Relaxed structures from a DFT study of cyclo[C(C(C)(CH3))CHCHC(CH2)CHCH] adsorbed on Ru(10-11)

They can include metastable forms and reference structures, such as a clean host or a free molecule. Learned potentials proposed many of the starting structures, and made any amorphous part.

A slab (C10H9Ru96), relaxed in rev-vdW-DF2 with the first 48 atoms held:
115
Lattice="12.7002 0 0 -2.2867 12.4927 0 0 0 22.5" pbc="T T F"
Ru -0.196 1.928 6
Ru 6.154 1.928 6
Ru 1.54 4.01 6
Ru 7.89 4.01 6
Ru 3.275 6.092 6
Ru 9.625 6.092 6
Ru -1.339 8.174 6
Ru 5.011 8.174 6
Ru 0.396 10.256 6
Ru 6.746 10.256 6
Ru 2.132 12.338 6
Ru 8.482 12.338 6
Ru 2.401 1.528 6.343
Ru 8.751 1.528 6.343
Ru 4.136 3.61 6.343
Ru 10.486 3.61 6.343
Ru -0.478 5.692 6.343
Ru 5.872 5.692 6.343
Ru 1.257 7.774 6.343
Ru 7.607 7.774 6.343
Ru 2.993 9.856 6.343
Ru 9.343 9.856 6.343
Ru -1.622 11.938 6.343
Ru 4.728 11.938 6.343
Ru 4.419 1.61 8.058
Ru 10.769 1.61 8.058
Ru -0.196 3.692 8.058
Ru 6.154 3.692 8.058
Ru 1.54 5.774 8.058
Ru 7.89 5.774 8.058
Ru 3.275 7.856 8.058
Ru 9.625 7.856 8.058
Ru -1.339 9.939 8.058
Ru 5.011 9.939 8.058
Ru 0.396 12.021 8.058
Ru 6.746 12.021 8.058
Ru 0.665 1.21 8.401
Ru 7.015 1.21 8.401
Ru 2.401 3.292 8.401
Ru 8.751 3.292 8.401
Ru 4.136 5.374 8.401
Ru 10.486 5.374 8.401
Ru -0.478 7.456 8.401
Ru 5.872 7.456 8.401
Ru 1.257 9.539 8.401
Ru 7.607 9.539 8.401
Ru 2.993 11.621 8.401
Ru 9.343 11.621 8.401
Ru 9.011 1.305 10.136
Ru 4.411 3.375 10.149
Ru 6.135 5.461 10.139
Ru 7.876 7.543 10.112
Ru 9.612 9.626 10.143
Ru -1.339 11.709 10.134
Ru 4.997 11.716 10.135
Ru 2.678 1.3 10.15
Ru 10.755 3.395 10.162
Ru -0.207 5.46 10.168
Ru 1.53 7.545 10.158
Ru 3.272 9.636 10.15
Ru 5.273 0.896 10.478
Ru 11.62 0.896 10.491
Ru 0.646 2.98 10.48
Ru 7.008 2.982 10.479
Ru 2.383 5.058 10.481
Ru 8.759 5.073 10.498
Ru 4.124 7.145 10.476
Ru 10.472 7.129 10.487
Ru -0.498 9.235 10.475
Ru 5.89 9.23 10.493
Ru 1.248 11.304 10.485
Ru 7.612 11.293 10.467
Ru 0.974 0.97 12.14
Ru 7.297 0.975 12.143
Ru 2.709 3.033 12.143
Ru 9.038 3.038 12.148
Ru 4.421 5.115 12.139
Ru -0.136 7.201 12.146
Ru 6.123 7.186 12.123
Ru 1.574 9.287 12.142
Ru 3.306 11.373 12.148
Ru 10.767 5.127 12.226
Ru 7.883 9.26 12.216
Ru 9.639 11.402 12.199
Ru 3.54 0.586 12.428
Ru 9.879 0.606 12.449
Ru 11.63 2.638 12.425
Ru 5.272 2.663 12.431
Ru 0.698 4.724 12.437
Ru 6.963 4.727 12.405
Ru 2.413 6.827 12.429
Ru 8.708 6.777 12.447
Ru 4.132 8.915 12.423
Ru -0.439 11.027 12.411
Ru 10.601 8.925 12.535
Ru 5.865 10.986 12.476
C 7.845 11.158 13.312
C 8.903 10.983 14.283
C 10.532 5.367 14.413
C 10.054 6.746 14.413
C 11.058 7.82 14.405
C 8.294 8.534 14.398
C 9.325 9.562 14.437
C 8.672 7.128 14.562
H -0.607 7.518 14.629
C 10.691 9.182 14.668
H 9.8 4.627 14.758
H 7.304 8.818 14.77
H 11.516 5.225 14.879
H -1.274 9.904 15.03
H 11.198 0.49 15.09
H 7.971 6.449 15.052
C 9.247 11.972 15.368
H 10.331 12.02 15.555
H 8.749 11.683 16.312

A slab (C10H9Ru96), relaxed in rev-vdW-DF2 with the first 48 atoms held:
115
Lattice="12.7002 0 0 -2.2867 12.4927 0 0 0 22.5" pbc="T T F"
Ru -0.196 1.928 6
Ru 6.154 1.928 6
Ru 1.54 4.01 6
Ru 7.89 4.01 6
Ru 3.275 6.092 6
Ru 9.625 6.092 6
Ru -1.339 8.174 6
Ru 5.011 8.174 6
Ru 0.396 10.256 6
Ru 6.746 10.256 6
Ru 2.132 12.338 6
Ru 8.482 12.338 6
Ru 2.401 1.528 6.343
Ru 8.751 1.528 6.343
Ru 4.136 3.61 6.343
Ru 10.486 3.61 6.343
Ru -0.478 5.692 6.343
Ru 5.872 5.692 6.343
Ru 1.257 7.774 6.343
Ru 7.607 7.774 6.343
Ru 2.993 9.856 6.343
Ru 9.343 9.856 6.343
Ru -1.622 11.938 6.343
Ru 4.728 11.938 6.343
Ru 4.419 1.61 8.058
Ru 10.769 1.61 8.058
Ru -0.196 3.692 8.058
Ru 6.154 3.692 8.058
Ru 1.54 5.774 8.058
Ru 7.89 5.774 8.058
Ru 3.275 7.856 8.058
Ru 9.625 7.856 8.058
Ru -1.339 9.939 8.058
Ru 5.011 9.939 8.058
Ru 0.396 12.021 8.058
Ru 6.746 12.021 8.058
Ru 0.665 1.21 8.401
Ru 7.015 1.21 8.401
Ru 2.401 3.292 8.401
Ru 8.751 3.292 8.401
Ru 4.136 5.374 8.401
Ru 10.486 5.374 8.401
Ru -0.478 7.456 8.401
Ru 5.872 7.456 8.401
Ru 1.257 9.539 8.401
Ru 7.607 9.539 8.401
Ru 2.993 11.621 8.401
Ru 9.343 11.621 8.401
Ru 9.017 1.305 10.145
Ru 10.755 3.393 10.148
Ru -0.215 5.464 10.145
Ru 6.145 5.475 10.145
Ru 7.887 7.544 10.138
Ru 1.524 7.553 10.144
Ru 3.278 9.634 10.149
Ru 9.608 9.625 10.141
Ru -1.34 11.698 10.134
Ru 2.686 1.287 10.167
Ru 4.41 3.382 10.157
Ru 5.001 11.7 10.152
Ru 5.269 0.906 10.472
Ru 11.62 0.911 10.479
Ru 0.649 2.987 10.51
Ru 7.002 2.976 10.482
Ru 2.379 5.058 10.486
Ru 8.754 5.065 10.481
Ru 4.126 7.148 10.479
Ru 10.485 7.131 10.495
Ru -0.483 9.226 10.485
Ru 5.87 9.224 10.476
Ru 1.24 11.306 10.468
Ru 7.601 11.312 10.48
Ru 7.303 0.946 12.142
Ru 9.018 3.004 12.123
Ru 4.439 5.138 12.135
Ru 6.187 7.21 12.147
Ru -0.149 7.253 12.142
Ru 1.569 9.306 12.139
Ru 7.909 9.28 12.145
Ru 3.299 11.368 12.14
Ru 9.64 11.379 12.134
Ru 0.964 0.929 12.178
Ru 2.729 3.074 12.176
Ru 10.772 5.116 12.201
Ru 9.857 0.547 12.413
Ru 5.342 2.688 12.43
Ru 6.992 4.745 12.409
Ru 2.439 6.88 12.405
Ru 4.138 8.912 12.427
Ru 10.475 8.934 12.41
Ru -0.505 10.933 12.425
Ru 5.873 10.987 12.431
Ru 3.591 0.534 12.505
Ru 11.598 2.574 12.536
Ru 8.739 6.847 12.47
Ru 0.749 4.791 12.562
C 2.251 1.574 13.588
C 11.123 4.879 14.336
C 9.865 5.603 14.27
C 2.25 2.754 14.38
C 11.155 3.422 14.534
C 0.965 3.495 14.473
C -0.304 5.591 14.454
C -0.29 2.739 14.555
H 8.993 5.029 14.6
H -0.35 6.672 14.646
C 0.924 4.909 14.717
H 9.89 6.636 14.656
H -0.231 1.738 14.991
H 10.277 2.953 14.986
H 4.26 2.503 15.117
H 1.799 5.459 15.07
C 3.348 3.067 15.369
H 3.602 4.137 15.382
H 3.034 2.777 16.388

A slab (C10H9Ru96), relaxed in rev-vdW-DF2 with the first 48 atoms held:
115
Lattice="12.7002 0 0 -2.2867 12.4927 0 0 0 22.5" pbc="T T F"
Ru -0.196 1.928 6
Ru 6.154 1.928 6
Ru 1.54 4.01 6
Ru 7.89 4.01 6
Ru 3.275 6.092 6
Ru 9.625 6.092 6
Ru -1.339 8.174 6
Ru 5.011 8.174 6
Ru 0.396 10.256 6
Ru 6.746 10.256 6
Ru 2.132 12.338 6
Ru 8.482 12.338 6
Ru 2.401 1.528 6.343
Ru 8.751 1.528 6.343
Ru 4.136 3.61 6.343
Ru 10.486 3.61 6.343
Ru -0.478 5.692 6.343
Ru 5.872 5.692 6.343
Ru 1.257 7.774 6.343
Ru 7.607 7.774 6.343
Ru 2.993 9.856 6.343
Ru 9.343 9.856 6.343
Ru -1.622 11.938 6.343
Ru 4.728 11.938 6.343
Ru 4.419 1.61 8.058
Ru 10.769 1.61 8.058
Ru -0.196 3.692 8.058
Ru 6.154 3.692 8.058
Ru 1.54 5.774 8.058
Ru 7.89 5.774 8.058
Ru 3.275 7.856 8.058
Ru 9.625 7.856 8.058
Ru -1.339 9.939 8.058
Ru 5.011 9.939 8.058
Ru 0.396 12.021 8.058
Ru 6.746 12.021 8.058
Ru 0.665 1.21 8.401
Ru 7.015 1.21 8.401
Ru 2.401 3.292 8.401
Ru 8.751 3.292 8.401
Ru 4.136 5.374 8.401
Ru 10.486 5.374 8.401
Ru -0.478 7.456 8.401
Ru 5.872 7.456 8.401
Ru 1.257 9.539 8.401
Ru 7.607 9.539 8.401
Ru 2.993 11.621 8.401
Ru 9.343 11.621 8.401
Ru 9.025 1.306 10.141
Ru 10.741 3.399 10.087
Ru -0.208 5.46 10.147
Ru 9.621 9.627 10.134
Ru -1.346 11.705 10.148
Ru 5.008 11.706 10.15
Ru 2.674 1.309 10.151
Ru 4.406 3.389 10.161
Ru 6.148 5.465 10.154
Ru 1.53 7.538 10.153
Ru 7.888 7.55 10.153
Ru 3.271 9.622 10.153
Ru 5.255 0.923 10.497
Ru 11.634 0.908 10.466
Ru 0.67 2.969 10.514
Ru 6.989 2.977 10.485
Ru 2.397 5.039 10.504
Ru 8.746 5.065 10.474
Ru 4.131 7.147 10.481
Ru 10.481 7.157 10.476
Ru -0.482 9.241 10.478
Ru 5.871 9.224 10.482
Ru 1.244 11.328 10.472
Ru 7.61 11.32 10.491
Ru 7.342 0.937 12.139
Ru 9.056 3.04 12.121
Ru 10.771 5.122 12.13
Ru 4.467 5.156 12.139
Ru -0.182 7.205 12.146
Ru 6.187 7.211 12.145
Ru 1.566 9.281 12.14
Ru 7.912 9.293 12.143
Ru 3.315 11.354 12.134
Ru 0.962 0.962 12.231
Ru 2.722 3.098 12.226
Ru 9.637 11.388 12.217
Ru 7.039 4.766 12.42
Ru 2.398 6.841 12.425
Ru 8.754 6.836 12.43
Ru 4.124 8.897 12.432
Ru 10.477 8.923 12.417
Ru -0.469 10.919 12.417
Ru 5.857 10.978 12.426
Ru 3.599 0.511 12.464
Ru 9.861 0.525 12.479
Ru 5.396 2.634 12.511
Ru 11.597 2.663 12.486
Ru 0.627 4.774 12.451
C 11.753 0.703 13.355
C 1.589 3.169 14.213
C 12.205 1.656 14.345
C 0.993 1.826 14.283
C 3.002 3.343 14.376
C 1.876 0.711 14.463
C 3.894 2.208 14.531
H 0.93 4.019 14.512
C 3.316 0.874 14.566
C 5.298 2.456 14.691
H 3.382 4.326 14.672
H -0.846 12.265 14.823
H 5.915 1.618 15.03
H 3.884 0.095 15.083
H 5.579 3.425 15.114
H 10.358 1.965 15.418
C 11.44 2.067 15.579
H 11.651 3.111 15.859
H 11.731 1.423 16.431

A slab (C10H9Ru96), relaxed in rev-vdW-DF2 with the first 48 atoms held:
115
Lattice="12.7002 0 0 -2.2867 12.4927 0 0 0 22.5" pbc="T T F"
Ru -0.196 1.928 6
Ru 6.154 1.928 6
Ru 1.54 4.01 6
Ru 7.89 4.01 6
Ru 3.275 6.092 6
Ru 9.625 6.092 6
Ru -1.339 8.174 6
Ru 5.011 8.174 6
Ru 0.396 10.256 6
Ru 6.746 10.256 6
Ru 2.132 12.338 6
Ru 8.482 12.338 6
Ru 2.401 1.528 6.343
Ru 8.751 1.528 6.343
Ru 4.136 3.61 6.343
Ru 10.486 3.61 6.343
Ru -0.478 5.692 6.343
Ru 5.872 5.692 6.343
Ru 1.257 7.774 6.343
Ru 7.607 7.774 6.343
Ru 2.993 9.856 6.343
Ru 9.343 9.856 6.343
Ru -1.622 11.938 6.343
Ru 4.728 11.938 6.343
Ru 4.419 1.61 8.058
Ru 10.769 1.61 8.058
Ru -0.196 3.692 8.058
Ru 6.154 3.692 8.058
Ru 1.54 5.774 8.058
Ru 7.89 5.774 8.058
Ru 3.275 7.856 8.058
Ru 9.625 7.856 8.058
Ru -1.339 9.939 8.058
Ru 5.011 9.939 8.058
Ru 0.396 12.021 8.058
Ru 6.746 12.021 8.058
Ru 0.665 1.21 8.401
Ru 7.015 1.21 8.401
Ru 2.401 3.292 8.401
Ru 8.751 3.292 8.401
Ru 4.136 5.374 8.401
Ru 10.486 5.374 8.401
Ru -0.478 7.456 8.401
Ru 5.872 7.456 8.401
Ru 1.257 9.539 8.401
Ru 7.607 9.539 8.401
Ru 2.993 11.621 8.401
Ru 9.343 11.621 8.401
Ru 4.415 3.375 10.143
Ru 10.756 3.379 10.146
Ru 6.145 5.464 10.148
Ru 7.885 7.549 10.138
Ru 3.271 9.631 10.149
Ru 9.598 9.642 10.108
Ru -1.347 11.698 10.131
Ru 2.68 1.296 10.171
Ru 9.021 1.296 10.152
Ru -0.212 5.465 10.164
Ru 1.522 7.547 10.159
Ru 5.01 11.703 10.152
Ru 0.646 2.982 10.447
Ru 5.276 0.895 10.475
Ru 11.638 0.9 10.475
Ru 7.004 2.978 10.483
Ru 2.382 5.058 10.48
Ru 8.763 5.06 10.498
Ru 4.119 7.135 10.485
Ru 10.5 7.143 10.518
Ru -0.504 9.205 10.504
Ru 5.863 9.221 10.474
Ru 1.249 11.31 10.476
Ru 7.613 11.302 10.478
Ru 7.311 0.949 12.146
Ru 9.012 3.015 12.14
Ru 4.439 5.116 12.144
Ru 6.167 7.204 12.145
Ru 1.573 9.318 12.134
Ru 7.908 9.289 12.136
Ru 3.306 11.365 12.142
Ru 9.642 11.373 12.141
Ru 1.003 0.968 12.205
Ru 2.694 3.008 12.211
Ru 10.738 5.09 12.225
Ru -0.15 7.24 12.221
Ru 3.576 0.547 12.44
Ru 9.876 0.559 12.417
Ru 11.623 2.558 12.445
Ru 5.267 2.662 12.425
Ru 6.983 4.737 12.421
Ru 8.689 6.83 12.446
Ru 2.464 6.856 12.411
Ru 4.145 8.92 12.423
Ru -0.481 11.018 12.415
Ru 5.875 10.982 12.428
Ru 0.755 4.753 12.467
Ru 10.493 8.947 12.513
C 0.834 2.819 13.357
C 10.329 6.173 14.193
C 11.311 7.261 14.339
C -0.137 3.005 14.412
C 10.741 4.801 14.367
C 0.01 6.904 14.405
C -0.552 4.452 14.466
C 0.426 5.495 14.524
H 9.295 6.415 14.542
C 10.831 8.601 14.604
H 10.004 4.057 14.681
H 0.678 7.649 14.847
H 1.38 5.28 15.014
H -1.131 9.294 15.023
H 9.846 8.673 15.078
H -0.164 1.042 15.283
C 12.283 2.075 15.558
H 11.224 2.106 15.859
H 0.189 2.363 16.438
